Relaxed structures from a DFT study of these cases:
- the reaction hexyne → C6H10(HO)* (in which the surface's Si-O bond parts, with what it took from the surface in brackets; hexyne = 3-hexyne) on amorphous SiO2 with 4.1 OH per nm²
- the reaction O-H* + hexyne → O-(hexyne·H)* (hexyne = 3-hexyne) on amorphous SiO2 with 4.1 OH per nm²
- 3-hexyne adsorbed on amorphous SiO2 with 4.1 OH per nm²

They can include metastable forms and reference structures, such as a clean host or a free molecule. Learned potentials proposed many of the starting structures, and made any amorphous part.

A slab (C6H22O60Si29), relaxed in r2SCAN+rVV10 with the first 34 atoms held:
117
Lattice="12.0481 0 0 -0.1842 12.0409 0 0 0 32.5" pbc="T T F"
H 6.495 8.504 6
H 1.397 2.37 6.221
H 5.891 4.253 6.189
H 11.44 11.547 6.236
O 0.269 11.59 6.618
O 0.771 2.226 6.933
O 8.161 3.645 7.092
H 10.634 4.226 7.212
Si 6.606 3.958 7.436
Si 6.571 8.685 7.449
Si 0.771 0.764 7.654
O 7.192 10.182 7.744
H 2.94 4.14 7.884
Si 9.444 3.98 8.027
O 5.941 2.668 8.148
O 7.549 7.546 8.092
O 5.076 8.57 8.086
O 2.237 0.405 8.21
O 6.488 5.182 8.481
O 9.145 0.083 8.704
O 11.695 0.874 8.784
O 9.067 5.368 8.81
O 3.884 10.753 8.875
O 9.703 2.679 8.951
Si 7.654 6.183 8.968
Si 7.948 10.878 9.001
Si 3.326 0.06 9.347
Si 10.2 1.178 9.301
Si 4.285 9.267 9.312
O 8.806 9.659 9.647
O 2.968 8.441 9.835
O 6.863 11.426 10.101
O 5.329 9.28 10.562
O 2.308 11.819 10.685
Si 3.013 4.295 9.327
O 3.011 5.89 9.456
O 4.47 1.165 9.661
Si 5.363 2.516 9.668
O 4.38 3.746 9.988
O 1.802 3.583 10.143
O 7.328 6.416 10.538
Si 2.851 7.019 10.568
O 6.526 2.63 10.806
O 10.36 1.101 10.903
Si 9.196 9.477 11.218
O 1.405 6.781 11.267
O 10.679 10.004 11.515
O 11.735 3.287 11.572
O 4.135 7.026 11.573
Si 1.31 3.31 11.663
O 9.004 7.963 11.712
Si 7.108 11.498 11.705
O 9.038 3.192 11.766
Si 10.444 2.377 11.898
Si 4.964 8.397 11.909
O 7.973 0.87 12.017
Si 7.605 2.44 12.005
Si 7.662 7.081 11.968
Si 2.01 0.275 12.144
O 8.175 10.364 12.104
O 1.945 1.91 12.217
O 0.332 11.783 12.387
O 6.41 7.992 12.488
O 1.717 4.571 12.629
Si 1.189 6.116 12.737
O 5.867 11.344 12.731
O 3.977 9.258 12.848
Si 11.42 10.576 12.833
O 7.957 6.055 13.174
O 11.729 6.113 13.344
O 2.764 11.617 13.27
O 10.711 1.851 13.405
O 0.218 9.316 13.391
O 7.127 2.762 13.514
O 1.973 7.177 13.697
O 10.36 11.235 13.896
Si 3.374 10.27 13.957
H 11.881 2.723 14.405
Si 1.177 8.442 14.374
Si 5.95 11.296 14.385
Si 10.306 0.711 14.513
H 8.02 10.455 14.523
Si 8.266 6.467 14.733
O 8.727 0.931 14.785
Si 11.216 6.567 14.844
O 9.734 7.186 14.755
Si 7.377 1.862 14.873
O 2.292 9.487 14.883
O 7.134 10.286 14.867
O 4.573 10.682 14.939
O 6.209 0.749 14.959
H 7.053 8.346 15.134
O 0.373 2.948 15.187
O 7.141 7.41 15.371
O 0.174 7.72 15.427
O 8.382 5.115 15.633
H 11.715 4.495 15.653
O 11.141 5.273 15.82
H 9.297 4.951 15.926
C 11.331 0.967 16.001
H 2.85 2.608 16.02
C 0.177 1.968 16.141
H 7.578 3.712 16.062
H 11.833 10.298 16.098
O 7.324 2.774 16.177
H 2.714 0.918 16.509
C 2.573 1.948 16.842
H 9.912 11.587 17.028
C -0.132 10.818 17.053
C 10.931 11.983 17.103
H 0.897 11.165 17.157
C 1.121 2.189 17.274
H 1.013 3.223 17.619
H 3.255 2.132 17.672
H 11.714 10.09 17.841
H 11.158 0.429 18.081
H 0.863 1.538 18.108
